Relaxed structures from a DFT study of these cases:
- MoO2Cl2 adsorbed on a full inhibitor layer of butanethiol (bound by BuSH → C4H9S* + ½ H2; 6.1 per nm²) on bare Co(0001)
- the reaction [C4H9S]* + MoO2Cl2 → Cl* + [C4H9S]MoO2Cl at a full inhibitor layer of butanethiol (bound by BuSH → C4H9S* + ½ H2; 6.1 per nm²) on bare Co(0001)
- the reaction MoO2Cl2 → MoOCl2* + O* at a full inhibitor layer of butanethiol (bound by BuSH → C4H9S* + ½ H2; 6.1 per nm²) on bare Co(0001)
- MoO2Cl2 adsorbed on a full inhibitor layer of butanethiol (bound by BuSH → C4H9S* + ½ H2; 6.1 per nm²), less one molecule per cell, on bare Co(0001)
- the reaction [C4H9S]* + MoO2Cl2 → Cl* + [C4H9S]MoO2Cl* at a full inhibitor layer of butanethiol (bound by BuSH → C4H9S* + ½ H2; 6.1 per nm²), less one molecule per cell, on bare Co(0001)

They can include metastable forms and reference structures, such as a clean host or a free molecule. Learned potentials proposed many of the starting structures, and made any amorphous part.

A slab (C36Co112H81S9, net moment 200.9 μB), relaxed in r2SCAN+rVV10 with the first 56 atoms held:
238
Lattice="13.0347 0 0 -6.5174 11.2884 0 0 0 27.5" pbc="T T F"
Co 3.724 0.537 6
Co 10.242 0.537 6
Co -0.466 1.344 6
Co 6.052 1.344 6
Co 1.862 2.15 6
Co 8.38 2.15 6
Co 4.19 2.957 6
Co 10.707 2.957 6
Co 0 3.763 6
Co 6.517 3.763 6
Co 2.328 4.569 6
Co 8.845 4.569 6
Co -1.862 5.375 6
Co 4.655 5.375 6
Co 0.465 6.182 6
Co 6.983 6.182 6
Co -3.724 6.988 6
Co 2.793 6.988 6
Co -1.397 7.794 6
Co 5.121 7.794 6
Co 0.931 8.601 6
Co 7.448 8.601 6
Co -3.259 9.407 6
Co 3.259 9.407 6
Co -0.931 10.213 6
Co 5.586 10.213 6
Co -5.121 11.02 6
Co 1.397 11.02 6
Co 5.121 0.269 8.001
Co 11.638 0.269 8.001
Co 0.931 1.075 8.001
Co 7.448 1.075 8.001
Co 3.259 1.881 8.001
Co 9.776 1.881 8.001
Co -0.931 2.688 8.001
Co 5.586 2.688 8.001
Co 1.397 3.494 8.001
Co 7.914 3.494 8.001
Co 3.724 4.3 8.001
Co 10.242 4.3 8.001
Co -0.465 5.107 8.001
Co 6.052 5.107 8.001
Co 1.862 5.913 8.001
Co 8.38 5.913 8.001
Co -2.328 6.719 8.001
Co 4.19 6.719 8.001
Co 0 7.526 8.001
Co 6.517 7.526 8.001
Co -4.19 8.332 8.001
Co 2.328 8.332 8.001
Co -1.862 9.138 8.001
Co 4.655 9.138 8.001
Co 0.466 9.945 8.001
Co 6.983 9.945 8.001
Co -3.724 10.751 8.001
Co 2.793 10.751 8.001
Co 8.396 2.157 10.044
Co 6.514 3.77 10.037
Co 8.855 4.588 10.043
Co 3.733 0.535 10.091
Co 10.265 0.539 10.079
Co -0.451 1.344 10.09
Co 6.07 1.343 10.055
Co 1.874 2.154 10.067
Co 4.185 2.963 10.06
Co 10.721 2.969 10.056
Co 0.007 3.771 10.059
Co 2.326 4.576 10.078
Co -1.86 5.392 10.078
Co 4.662 5.383 10.062
Co 0.47 6.192 10.05
Co 6.974 6.191 10.078
Co -3.724 7.005 10.059
Co 2.793 7 10.066
Co -1.395 7.801 10.061
Co 5.127 7.799 10.06
Co 0.939 8.598 10.067
Co 7.448 8.605 10.071
Co -3.244 9.397 10.076
Co 3.273 9.424 10.07
Co -0.922 10.223 10.06
Co 5.589 10.218 10.072
Co -5.105 11.021 10.07
Co 1.413 11.029 10.084
Co 7.917 3.502 11.922
Co 5.185 0.278 12.023
Co 1.01 1.062 12.027
Co 7.464 1.126 12.016
Co 3.278 1.902 12.028
Co 9.784 1.881 12.004
Co -0.952 2.693 12.011
Co 5.59 2.681 11.984
Co 1.351 3.477 12.031
Co 3.742 4.307 11.995
Co 10.212 4.278 11.994
Co 6.076 5.035 12.028
Co -0.439 5.14 12.015
Co 1.834 5.92 12.006
Co 8.391 5.918 12.005
Co -2.347 6.738 12.018
Co 4.164 6.712 12.008
Co -0.033 7.539 12.015
Co 6.524 7.546 12.024
Co -4.233 8.343 12.03
Co 2.382 8.398 12.015
Co 4.672 9.084 12.031
Co -1.82 9.177 12.021
Co 0.475 9.954 11.999
Co 6.976 9.969 11.999
Co -3.724 10.742 12.03
Co 2.813 10.781 12.036
Co 11.672 0.289 12.061
S 8.775 0.854 13.824
S 4.653 1.654 13.778
S 0.403 2.28 13.79
S -1.778 5.459 13.77
S 3.164 5.636 13.76
S 6.905 6.158 13.782
S 0.965 8.469 13.795
S -3.08 9.021 13.841
S 5.1 10.209 13.893
H 7.144 9.125 14.659
H 9.717 2.885 14.805
H 0.408 10.613 14.835
H 6.398 2.836 14.964
H 2.312 3.1 15.018
H 4.849 3.703 15.017
H 3.319 7.663 15.031
H -4.075 10.926 15.021
H 10.701 1.447 15.116
C 9.681 1.84 15.122
C 5.325 2.726 15.142
H 8.426 4.851 15.125
H 8.857 6.574 15.134
C 0.301 9.566 15.13
C 6.492 9.902 15.066
H -5.998 10.847 15.11
C 1.238 3.131 15.211
H 0.911 4.173 15.187
C 8.03 5.865 15.228
H -0.055 6.336 15.183
C 3.678 6.649 15.219
H 4.77 6.65 15.207
H -0.76 9.318 15.183
C -3.248 10.245 15.223
H -2.331 10.833 15.218
C -1.136 6.252 15.315
H -1.564 7.258 15.325
H 2.072 9.55 16.34
H 7.991 2.08 16.428
H 2.021 6.059 16.449
H 5.361 8.609 16.361
H -4.257 8.777 16.434
C 1.017 9.264 16.432
C 5.96 9.522 16.438
H 5.53 1.119 16.543
H 1.222 1.395 16.464
C 9.004 1.661 16.469
H 3.944 1.863 16.539
C 5.017 2.085 16.482
C 0.86 2.429 16.501
H -1.082 4.464 16.506
H 6.386 5.364 16.509
C -1.518 5.468 16.55
C 3.117 6.057 16.496
C 7.232 6.06 16.504
H 6.801 7.065 16.496
C -3.413 9.471 16.518
H -0.233 2.367 16.569
H 3.409 5.004 16.569
H -2.602 5.33 16.568
H 1.005 8.182 16.611
H 8.884 0.592 16.676
H -2.527 8.842 16.67
H 4.156 10.662 16.676
H 12.139 0.287 16.95
H 6.822 9.274 17.072
C 5.149 10.606 17.134
H 9.948 3.367 17.378
H 0.407 11.056 17.461
C 9.785 2.31 17.607
H 6.479 3.22 17.581
H 4.872 3.899 17.632
C 0.384 9.974 17.625
H -4.53 10.946 17.606
H 10.782 1.86 17.657
C 5.421 2.952 17.669
C 1.403 3.116 17.748
H 2.491 3.205 17.673
C 3.584 6.81 17.737
H 3.266 7.855 17.662
H -0.676 9.697 17.686
C -3.607 10.37 17.733
H 1.022 4.142 17.789
H 8.475 4.88 17.81
C 8.044 5.886 17.782
C -1.075 6.172 17.83
H 0.009 6.336 17.793
H 8.89 6.584 17.773
H 4.678 6.825 17.756
H -2.793 11.101 17.78
H -1.526 7.17 17.869
C 5.039 10.366 18.634
H 4.6 9.387 18.847
C 1.083 9.634 18.934
H 2.138 9.916 18.895
H 1.488 1.376 19.042
C 9.093 2.172 18.957
C 5.168 2.267 19.006
C 1.038 2.372 19.026
H 8.13 2.69 18.965
C 7.203 6.115 19.032
C 3.064 6.202 19.033
H 6.762 7.116 19.031
H -4.473 8.844 19.013
C -3.666 9.581 19.035
H 5.73 1.331 19.077
H 4.109 2.027 19.131
H -0.045 2.239 19.109
H -1.001 4.391 19.067
H 3.404 5.168 19.148
C -1.437 5.392 19.088
H 6.38 5.397 19.086
H 1.971 6.187 19.053
H 1.038 8.559 19.132
H 6.028 10.391 19.102
H 4.421 11.123 19.125
H 8.899 1.123 19.196
H -2.52 5.277 19.178
H -2.73 9.039 19.203
H 9.7 2.594 19.762
H 5.468 2.898 19.845
H 0.629 10.15 19.782
H 1.379 2.908 19.915
H 7.798 6.012 19.942
H 3.405 6.764 19.905
H -3.832 10.233 19.896
H -1.079 5.895 19.989

A slab (C36Cl2Co112H81MoO2S9, net moment 200.9 μB), relaxed in r2SCAN+rVV10 with the first 56 atoms held:
243
Lattice="13.0347 0 0 -6.5174 11.2884 0 0 0 30" pbc="T T F"
Co 3.724 0.537 6
Co 10.242 0.537 6
Co -0.466 1.344 6
Co 6.052 1.344 6
Co 1.862 2.15 6
Co 8.38 2.15 6
Co 4.19 2.957 6
Co 10.707 2.957 6
Co 0 3.763 6
Co 6.517 3.763 6
Co 2.328 4.569 6
Co 8.845 4.569 6
Co -1.862 5.375 6
Co 4.655 5.375 6
Co 0.465 6.182 6
Co 6.983 6.182 6
Co -3.724 6.988 6
Co 2.793 6.988 6
Co -1.397 7.794 6
Co 5.121 7.794 6
Co 0.931 8.601 6
Co 7.448 8.601 6
Co -3.259 9.407 6
Co 3.259 9.407 6
Co -0.931 10.213 6
Co 5.586 10.213 6
Co -5.121 11.02 6
Co 1.397 11.02 6
Co 5.121 0.269 8.001
Co 11.638 0.269 8.001
Co 0.931 1.075 8.001
Co 7.448 1.075 8.001
Co 3.259 1.881 8.001
Co 9.776 1.881 8.001
Co -0.931 2.688 8.001
Co 5.586 2.688 8.001
Co 1.397 3.494 8.001
Co 7.914 3.494 8.001
Co 3.724 4.3 8.001
Co 10.242 4.3 8.001
Co -0.465 5.107 8.001
Co 6.052 5.107 8.001
Co 1.862 5.913 8.001
Co 8.38 5.913 8.001
Co -2.328 6.719 8.001
Co 4.19 6.719 8.001
Co 0 7.526 8.001
Co 6.517 7.526 8.001
Co -4.19 8.332 8.001
Co 2.328 8.332 8.001
Co -1.862 9.138 8.001
Co 4.655 9.138 8.001
Co 0.466 9.945 8.001
Co 6.983 9.945 8.001
Co -3.724 10.751 8.001
Co 2.793 10.751 8.001
Co 8.4 2.154 10.028
Co 6.519 3.758 10.021
Co -1.875 5.377 10.013
Co 4.666 5.393 10.038
Co -1.383 7.819 10.023
Co 5.125 7.797 10.029
Co -5.112 11.032 10.019
Co 10.249 0.521 10.065
Co 3.741 0.569 10.07
Co -0.471 1.344 10.11
Co 6.065 1.349 10.05
Co 1.872 2.161 10.053
Co 10.734 2.936 10.067
Co 4.177 2.983 10.066
Co -0.012 3.736 10.054
Co 2.31 4.603 10.086
Co 8.831 4.59 10.055
Co 0.48 6.186 10.075
Co 7.006 6.192 10.087
Co -3.741 6.992 10.088
Co 2.774 6.985 10.111
Co 0.924 8.606 10.061
Co 7.46 8.612 10.058
Co -3.247 9.406 10.065
Co 3.267 9.401 10.077
Co -0.913 10.244 10.058
Co 5.596 10.211 10.071
Co 1.42 11.004 10.057
Co 7.459 1.011 11.945
Co 6.062 5.039 11.939
Co -0.497 5.071 11.926
Co 5.149 0.285 12.047
Co 0.985 1.053 11.985
Co 9.818 1.847 12.015
Co 5.574 2.688 11.965
Co 1.376 3.512 11.989
Co 7.904 3.477 11.953
Co 3.716 4.333 11.98
Co 10.246 4.253 11.952
Co -2.261 6.743 11.953
Co 4.182 6.723 11.999
Co -0.035 7.526 12.021
Co 6.494 7.546 11.986
Co 2.307 8.325 12.011
Co 4.644 9.103 12.005
Co -1.762 9.205 11.995
Co 0.513 9.917 12.043
Co 7.036 9.985 11.985
Co -3.708 10.8 11.95
Co 11.62 0.27 12.065
Co 3.262 1.93 12.078
Co -4.197 8.423 12.098
Co 2.817 10.746 12.051
Co -0.924 2.716 12.26
Co 1.778 5.928 12.297
Co 8.366 5.86 12.274
O -3.53 7.064 13.182
S 8.07 2.134 13.734
O 9.46 4.598 13.655
S 4.717 1.819 13.825
S 0.78 2.298 13.78
S 3.365 5.716 13.816
S 6.66 6.292 13.797
S -3.119 9.739 13.778
S 5.67 10.053 13.757
S 1.845 9.82 13.875
S -0.005 6.403 13.98
Mo -1.846 4.864 14.186
H 10.311 2.119 14.706
C 9.318 1.822 15.039
H 2.717 2.987 14.96
H 7.248 0.278 15.115
H 9.313 0.74 15.142
H 6.27 3.178 15.062
H 4.627 3.817 15.145
H 4.653 7.256 15.108
H 8.389 7.328 15.071
C 5.228 2.912 15.244
H 2.929 7.622 15.199
H -0.155 10.053 15.219
H 3.416 0.325 15.251
H 12.241 0.57 15.342
C 1.672 2.985 15.261
H 1.326 4.017 15.323
C 3.665 6.82 15.268
C 7.349 7.101 15.295
H 0.985 8.078 15.268
C 0.838 10.497 15.303
C -3.559 10.625 15.323
H -4.645 10.74 15.272
H 6.781 8.028 15.371
H -0.783 8.067 15.442
C 5.304 10.85 15.385
H 4.218 10.922 15.402
C 0.124 7.465 15.5
Cl -2.681 6.28 15.929
Cl -1.182 3.614 16.023
H 9.043 3.599 16.206
C 8.886 2.522 16.315
H 7.811 2.371 16.445
H 7.764 5.31 16.393
H 5.549 1.237 16.545
C 7.184 6.227 16.521
H -3.512 8.844 16.523
H -2.011 9.738 16.506
C -3.1 9.856 16.549
H 6.884 9.907 16.515
H 2.074 1.346 16.596
H 0.407 1.849 16.584
C 1.43 2.222 16.553
C 5.027 2.2 16.568
H 4.35 5.27 16.562
H 2.631 5.496 16.596
H 6.138 5.928 16.622
C 3.577 6.038 16.559
H 5.35 9.053 16.552
C 5.801 10.05 16.576
C 1.504 10.192 16.636
H 2.534 10.565 16.629
H 3.969 1.963 16.693
H -0.169 5.721 16.723
C 0.233 6.728 16.826
H 1.586 9.112 16.78
H 1.281 6.623 17.099
H 10.679 1.933 17.344
C 9.614 2.011 17.554
H 1.097 4.036 17.649
H -1.454 7.801 17.617
H 7.225 0.583 17.722
H 6.559 3.235 17.69
H 8.705 7.115 17.74
H 3.103 7.814 17.691
H 9.274 1.001 17.778
C 5.494 3.012 17.777
C 1.663 3.108 17.776
H 2.718 3.398 17.829
H 4.997 3.984 17.773
C 3.737 6.924 17.791
C 7.627 6.948 17.792
H 4.766 7.295 17.828
H 7.158 7.936 17.827
H -0.278 10.43 17.817
C 0.758 10.785 17.828
H 3.495 0.247 17.898
H 12.395 0.446 17.912
C -3.484 10.544 17.857
H -4.565 10.714 17.868
C 5.441 10.732 17.895
H 4.359 10.875 17.929
C -0.505 7.407 17.982
H 0.072 8.256 18.352
H 9.735 3.92 18.554
C 9.404 2.9 18.768
H -1.414 5.615 18.756
H 0.154 2.283 19.089
C 5.21 2.323 19.106
C 1.236 2.446 19.079
H 8.35 2.94 19.057
H 7.783 5.204 19.068
H 2.352 5.88 19.091
C 3.396 6.203 19.089
C 7.292 6.179 19.062
C -0.782 6.431 19.117
H -3.521 8.757 19.094
C -3.08 9.757 19.097
C 5.877 9.967 19.139
H 5.667 1.332 19.151
H 1.72 1.476 19.219
H 4.011 5.311 19.226
H 6.217 6.007 19.152
H 5.407 8.982 19.187
H -1.996 9.635 19.153
H 6.958 9.817 19.167
C 1.41 10.437 19.163
H 2.419 10.85 19.233
H 4.136 2.194 19.262
H 1.493 9.356 19.299
H 0.14 5.99 19.506
H 9.967 2.536 19.631
H 5.598 2.908 19.942
H 1.483 3.071 19.94
H -1.294 6.918 19.95
H 7.618 6.722 19.952
H 3.55 6.849 19.956
H -3.405 10.267 20.007
H 5.597 10.513 20.042
H 0.833 10.834 20.001

A slab (C36Cl2Co112H81MoO2S9, net moment 200.4 μB), relaxed in r2SCAN+rVV10 with the first 56 atoms held:
243
Lattice="13.0347 0 0 -6.5174 11.2884 0 0 0 30" pbc="T T F"
Co 3.724 0.537 6
Co 10.242 0.537 6
Co -0.466 1.344 6
Co 6.052 1.344 6
Co 1.862 2.15 6
Co 8.38 2.15 6
Co 4.19 2.957 6
Co 10.707 2.957 6
Co 0 3.763 6
Co 6.517 3.763 6
Co 2.328 4.569 6
Co 8.845 4.569 6
Co -1.862 5.375 6
Co 4.655 5.375 6
Co 0.465 6.182 6
Co 6.983 6.182 6
Co -3.724 6.988 6
Co 2.793 6.988 6
Co -1.397 7.794 6
Co 5.121 7.794 6
Co 0.931 8.601 6
Co 7.448 8.601 6
Co -3.259 9.407 6
Co 3.259 9.407 6
Co -0.931 10.213 6
Co 5.586 10.213 6
Co -5.121 11.02 6
Co 1.397 11.02 6
Co 5.121 0.269 8.001
Co 11.638 0.269 8.001
Co 0.931 1.075 8.001
Co 7.448 1.075 8.001
Co 3.259 1.881 8.001
Co 9.776 1.881 8.001
Co -0.931 2.688 8.001
Co 5.586 2.688 8.001
Co 1.397 3.494 8.001
Co 7.914 3.494 8.001
Co 3.724 4.3 8.001
Co 10.242 4.3 8.001
Co -0.465 5.107 8.001
Co 6.052 5.107 8.001
Co 1.862 5.913 8.001
Co 8.38 5.913 8.001
Co -2.328 6.719 8.001
Co 4.19 6.719 8.001
Co 0 7.526 8.001
Co 6.517 7.526 8.001
Co -4.19 8.332 8.001
Co 2.328 8.332 8.001
Co -1.862 9.138 8.001
Co 4.655 9.138 8.001
Co 0.466 9.945 8.001
Co 6.983 9.945 8.001
Co -3.724 10.751 8.001
Co 2.793 10.751 8.001
Co 10.268 0.542 10.032
Co 6.529 3.777 10.018
Co 0.467 6.201 10.045
Co -1.397 7.823 10.04
Co 5.129 7.794 10.036
Co 3.265 9.412 10.042
Co -5.112 11.024 10.019
Co 1.398 11.029 10.048
Co 3.734 0.573 10.103
Co 6.069 1.347 10.06
Co -0.46 1.36 10.066
Co 1.893 2.15 10.103
Co 8.398 2.147 10.052
Co 4.171 2.966 10.087
Co 10.715 2.964 10.071
Co 0.008 3.778 10.061
Co 2.326 4.586 10.053
Co 8.856 4.588 10.068
Co -1.842 5.391 10.054
Co 4.661 5.387 10.062
Co 6.992 6.189 10.077
Co -3.726 6.99 10.108
Co 2.802 7.002 10.07
Co 0.93 8.609 10.067
Co 7.461 8.6 10.067
Co -3.254 9.41 10.092
Co -0.923 10.242 10.065
Co 5.592 10.221 10.06
Co 5.615 2.706 11.946
Co 7.896 3.445 11.946
Co 2.809 10.766 11.933
Co 11.672 0.294 12.013
Co 7.47 1.042 12.042
Co 0.925 1.051 11.983
Co 9.826 1.807 12.024
Co -0.922 2.686 12.035
Co 1.383 3.503 12.002
Co 3.726 4.33 11.999
Co 10.276 4.275 12.006
Co 6.049 5.044 11.981
Co -0.4 5.135 12.019
Co 1.837 5.938 11.997
Co -2.249 6.748 12.003
Co 4.168 6.709 12.034
Co -0.023 7.548 12.002
Co 6.492 7.552 11.999
Co 2.367 8.382 12.006
Co 4.651 9.087 11.969
Co -1.808 9.199 12.017
Co 0.49 9.949 12.013
Co 6.995 9.951 11.99
Co -3.75 10.8 11.977
Co 5.143 0.257 12.055
Co -4.22 8.382 12.119
Co 8.342 5.883 12.167
Co 3.312 1.932 12.31
O -3.58 6.98 13.21
O 8.831 4.258 13.363
S 5.501 10.175 13.703
S 5.08 1.761 13.819
S 1.61 2.202 13.804
S 3.109 5.722 13.793
S 6.428 6.302 13.832
S 0.821 8.585 13.782
S -3.143 9.713 13.802
S 8.719 1.219 13.928
S -1.19 4.921 14.032
Mo 10.221 3.17 14.284
H 2.299 10.307 14.91
H 8.49 5.922 15.025
H 7.42 9.526 14.966
H 6.805 2.849 15.102
H 5.28 3.756 15.123
H -0.866 7.022 15.106
H 4.454 7.19 15.125
C 7.606 6.516 15.231
H 2.733 7.618 15.183
H 7.889 7.568 15.217
H -1.005 9.052 15.234
C 6.547 10.124 15.221
H 0.104 10.424 15.186
C 2.669 11.282 15.221
H 3.754 11.262 15.209
C 5.725 2.765 15.251
H 2.793 3.569 15.326
C 3.446 6.798 15.267
C 0.043 9.339 15.295
H -6.186 11.165 15.349
H 2.604 0.037 15.362
C 1.823 3.08 15.421
H 1.041 3.843 15.404
C -1.388 6.121 15.416
C -3.118 10.584 15.421
H -2.457 6.329 15.489
H -2.166 11.112 15.471
Cl 11.728 1.85 15.584
H 4.723 9.776 16.333
Cl 9.345 3.894 16.42
C 5.796 9.593 16.436
H 8.68 1.599 16.543
C 6.966 6.09 16.535
H 0.709 7.724 16.54
H 5.914 8.508 16.479
H -2.584 8.81 16.534
H 1.772 9.11 16.545
H -4.284 9.159 16.539
C 8.656 0.508 16.552
H 5.759 1.093 16.589
H 4.28 2.024 16.648
C 5.365 2.114 16.571
H 6.971 5.002 16.578
H 3.985 5.175 16.569
H 2.292 5.616 16.637
C 3.3 6.032 16.566
H 5.923 6.408 16.587
C 0.719 8.819 16.552
C -3.303 9.634 16.593
H 7.609 0.229 16.673
H 2.512 1.468 16.668
H 0.775 1.699 16.682
C 1.728 2.223 16.666
H -0.985 4.404 16.651
C -0.819 5.485 16.682
H 0.266 5.634 16.699
H 8.811 6.577 17.503
H 10.508 0.365 17.583
H 12.574 0.017 17.693
H 6.982 2.945 17.721
C 7.743 6.661 17.715
H 4.588 7.308 17.734
C 6.296 10.238 17.729
C 9.475 0.059 17.754
C 5.893 2.867 17.787
H 1.182 3.941 17.83
H 5.512 3.893 17.773
C 3.575 6.904 17.789
H 7.539 7.733 17.787
H 2.911 7.77 17.771
H -0.991 9.023 17.816
C 0.059 9.307 17.839
H -5.65 10.182 17.757
H 2.961 10.256 17.834
C 1.844 3.078 17.927
H -2.522 5.871 17.898
C -3.155 10.368 17.926
H 0.071 10.399 17.875
H 2.859 3.479 18.01
C -1.443 6.012 17.967
H -2.18 10.86 17.962
H -3.89 11.174 17.971
H -1.267 7.085 18.064
H 8.992 1.77 18.98
H 7.733 4.929 19.008
C 7.433 5.979 19.039
H 4.645 9.646 19.019
C 5.736 9.621 19.004
C 8.98 0.679 19.053
H 5.85 1.167 19.137
H 0.443 1.956 19.137
C 5.488 2.198 19.093
H -1.152 4.211 19.124
C 3.402 6.156 19.103
H 0.722 7.659 19.087
H -2.648 8.616 19.121
H 6.042 8.578 19.114
C 0.696 8.75 19.105
C -3.331 9.469 19.144
H 4.401 2.167 19.202
C 1.473 2.319 19.194
C -0.935 5.28 19.201
H 4.075 5.296 19.162
H 2.383 5.778 19.213
H -4.344 9.066 19.198
H 1.721 9.104 19.234
H 7.959 0.37 19.287
H 0.146 5.39 19.324
H 6.364 6.015 19.266
H 2.12 1.454 19.355
H 9.613 0.391 19.896
H 7.965 6.456 19.866
H 6.093 10.163 19.883
H 5.898 2.728 19.955
H 3.612 6.804 19.957
H 0.13 9.054 19.989
H 1.553 2.96 20.075
H -1.41 5.657 20.11
H -3.144 10.022 20.068

A slab (C36Co112H81S9, net moment 200.9 μB), relaxed in r2SCAN+rVV10 with the first 56 atoms held:
238
Lattice="13.0347 0 0 -6.5174 11.2884 0 0 0 27.5" pbc="T T F"
Co 3.724 0.537 6
Co 10.242 0.537 6
Co -0.466 1.344 6
Co 6.052 1.344 6
Co 1.862 2.15 6
Co 8.38 2.15 6
Co 4.19 2.957 6
Co 10.707 2.957 6
Co 0 3.763 6
Co 6.517 3.763 6
Co 2.328 4.569 6
Co 8.845 4.569 6
Co -1.862 5.375 6
Co 4.655 5.375 6
Co 0.465 6.182 6
Co 6.983 6.182 6
Co -3.724 6.988 6
Co 2.793 6.988 6
Co -1.397 7.794 6
Co 5.121 7.794 6
Co 0.931 8.601 6
Co 7.448 8.601 6
Co -3.259 9.407 6
Co 3.259 9.407 6
Co -0.931 10.213 6
Co 5.586 10.213 6
Co -5.121 11.02 6
Co 1.397 11.02 6
Co 5.121 0.269 8.001
Co 11.638 0.269 8.001
Co 0.931 1.075 8.001
Co 7.448 1.075 8.001
Co 3.259 1.881 8.001
Co 9.776 1.881 8.001
Co -0.931 2.688 8.001
Co 5.586 2.688 8.001
Co 1.397 3.494 8.001
Co 7.914 3.494 8.001
Co 3.724 4.3 8.001
Co 10.242 4.3 8.001
Co -0.465 5.107 8.001
Co 6.052 5.107 8.001
Co 1.862 5.913 8.001
Co 8.38 5.913 8.001
Co -2.328 6.719 8.001
Co 4.19 6.719 8.001
Co 0 7.526 8.001
Co 6.517 7.526 8.001
Co -4.19 8.332 8.001
Co 2.328 8.332 8.001
Co -1.862 9.138 8.001
Co 4.655 9.138 8.001
Co 0.466 9.945 8.001
Co 6.983 9.945 8.001
Co -3.724 10.751 8.001
Co 2.793 10.751 8.001
Co 6.063 1.35 10.048
Co 6.538 3.763 10.045
Co 8.842 4.578 10.047
Co 5.127 7.793 10.043
Co 3.271 9.405 10.037
Co -0.938 10.233 10.04
Co 1.412 11.029 10.019
Co 3.722 0.545 10.087
Co 10.26 0.54 10.062
Co -0.453 1.342 10.093
Co 1.87 2.151 10.083
Co 8.412 2.166 10.07
Co 4.186 2.967 10.069
Co 10.73 2.952 10.059
Co 0.008 3.781 10.054
Co 2.326 4.571 10.077
Co -1.864 5.395 10.061
Co 4.667 5.375 10.058
Co 0.464 6.22 10.089
Co 6.992 6.195 10.072
Co -3.714 7.004 10.057
Co 2.801 6.985 10.052
Co -1.375 7.815 10.111
Co 0.921 8.6 10.077
Co 7.445 8.609 10.073
Co -3.254 9.402 10.071
Co 5.599 10.199 10.071
Co -5.119 11.019 10.076
Co 7.472 1.073 11.934
Co 10.233 4.302 11.934
Co 2.35 8.314 11.948
Co 2.79 10.745 11.936
Co 5.166 0.29 12.006
Co 11.624 0.255 12.022
Co 0.976 1.072 12.049
Co 9.825 1.874 12.048
Co -0.931 2.702 12.008
Co 5.605 2.685 11.977
Co 1.365 3.486 12.035
Co 7.942 3.483 12.048
Co 3.745 4.303 12.011
Co -0.459 5.127 11.993
Co 6.066 5.05 11.971
Co 1.849 5.91 12.017
Co 8.403 5.921 12.005
Co -2.367 6.744 11.992
Co 4.168 6.695 12.006
Co 6.488 7.523 12.016
Co -4.247 8.345 12.026
Co 4.619 9.09 12.005
Co -1.828 9.217 12.024
Co 0.479 10.001 11.957
Co -3.731 10.761 12.021
Co 3.285 1.899 12.064
Co 6.987 9.987 12.053
Co -0.007 7.579 12.272
S 7.054 6.22 13.744
S 4.735 1.667 13.792
S 0.552 2.345 13.824
S 3.166 5.648 13.796
S -1.033 6.236 13.789
S 1.062 9.09 13.839
S -3.25 9.253 13.82
S 8.73 2.432 13.917
S 5.579 9.771 13.867
H 3.614 10.955 14.624
H 6.212 3.294 14.832
H 10.719 3.465 14.84
H 9.357 4.6 14.764
C 9.652 3.586 15.049
H -0.534 10.425 15.036
H -4.858 10.61 15.019
H 3.294 0.025 15.054
H 11.609 0.519 15.102
H 4.711 6.937 15.121
H 3.086 7.651 15.094
C 4.609 10.827 15.055
C 5.313 2.775 15.17
H 2.028 3.729 15.151
C 3.645 6.721 15.231
H 8.724 7.051 15.238
C -3.798 10.393 15.182
H 2.444 2.013 15.257
C 1.619 2.727 15.298
H 4.508 3.506 15.28
C 7.64 6.957 15.333
C -0.011 9.501 15.292
H 0.341 5.114 15.374
C -0.161 6.082 15.41
H 0.6 6.865 15.422
H 7.2 7.958 15.373
H -0.75 8.702 15.368
H 6.481 1.406 16.339
H 4.336 9.077 16.265
C 5.542 1.966 16.432
H 7.614 5.083 16.352
C 4.539 10.14 16.414
H 1.503 10.502 16.424
H 4.747 1.219 16.53
H 9.499 1.167 16.539
C 9.331 3.291 16.505
H -1.855 5.374 16.509
C 3.32 6.028 16.542
C 7.244 6.096 16.513
H -1.696 7.115 16.507
C 0.837 9.639 16.539
C -3.529 9.751 16.534
H 0.407 1.582 16.621
C 0.824 2.592 16.578
H 8.245 3.227 16.635
H -0.037 3.273 16.562
H 3.852 5.071 16.585
H 2.254 5.786 16.572
H 6.155 6.013 16.569
C -1.122 6.184 16.576
H 1.491 8.763 16.637
H -2.496 9.391 16.565
H -4.165 8.872 16.658
H 11.02 1.998 16.775
H 6.638 9.852 16.78
C 9.96 2.02 17.044
H 3.676 10.537 16.96
H 9.659 4.144 17.114
H 12.52 0.104 17.321
C 5.78 10.323 17.273
H 3.451 0.259 17.619
H 6.37 3.571 17.608
H -4.762 11.129 17.641
C 5.562 2.839 17.684
H 4.634 3.42 17.719
H 8.884 6.746 17.74
H 4.755 7.093 17.726
H 3.167 7.816 17.741
C -3.757 10.704 17.704
H -0.618 10.684 17.736
H 2.559 2.225 17.793
C 1.66 2.848 17.827
H 2.012 3.883 17.826
C 7.796 6.645 17.825
C 3.689 6.854 17.77
C 0.011 9.791 17.812
C -0.405 6.116 17.92
H -0.676 8.943 17.898
H 0.165 5.184 17.978
H 0.333 6.925 17.978
H 7.409 7.658 17.98
C 9.809 1.899 18.553
H 5.515 8.715 18.724
C 5.63 9.799 18.696
H 10.237 0.968 18.933
H 8.758 1.932 18.851
H 7.892 4.781 18.936
H 6.6 1.422 18.961
C 5.702 2.043 18.973
C 7.459 5.781 19.033
H 1.598 10.693 18.986
H 4.847 1.376 19.12
H 0.573 1.515 19.149
C 0.887 2.562 19.108
H 10.315 2.725 19.061
H 3.895 5.183 19.143
H -2.094 5.39 19.07
H 6.378 5.662 19.145
C 3.377 6.144 19.081
C -1.365 6.205 19.098
H -1.928 7.143 19.078
C 0.883 9.868 19.057
C -3.564 10.031 19.057
H -0.017 3.175 19.169
H 2.306 5.948 19.179
H 1.46 8.947 19.188
H -4.242 9.182 19.173
H -2.543 9.656 19.167
H 4.746 10.228 19.177
H 6.498 10.056 19.306
H 5.763 2.701 19.843
H 3.686 6.745 19.939
H -3.754 10.725 19.878
H 1.489 2.767 19.996
H 7.846 6.221 19.955
H 0.287 10.02 19.96
H -0.838 6.151 20.052
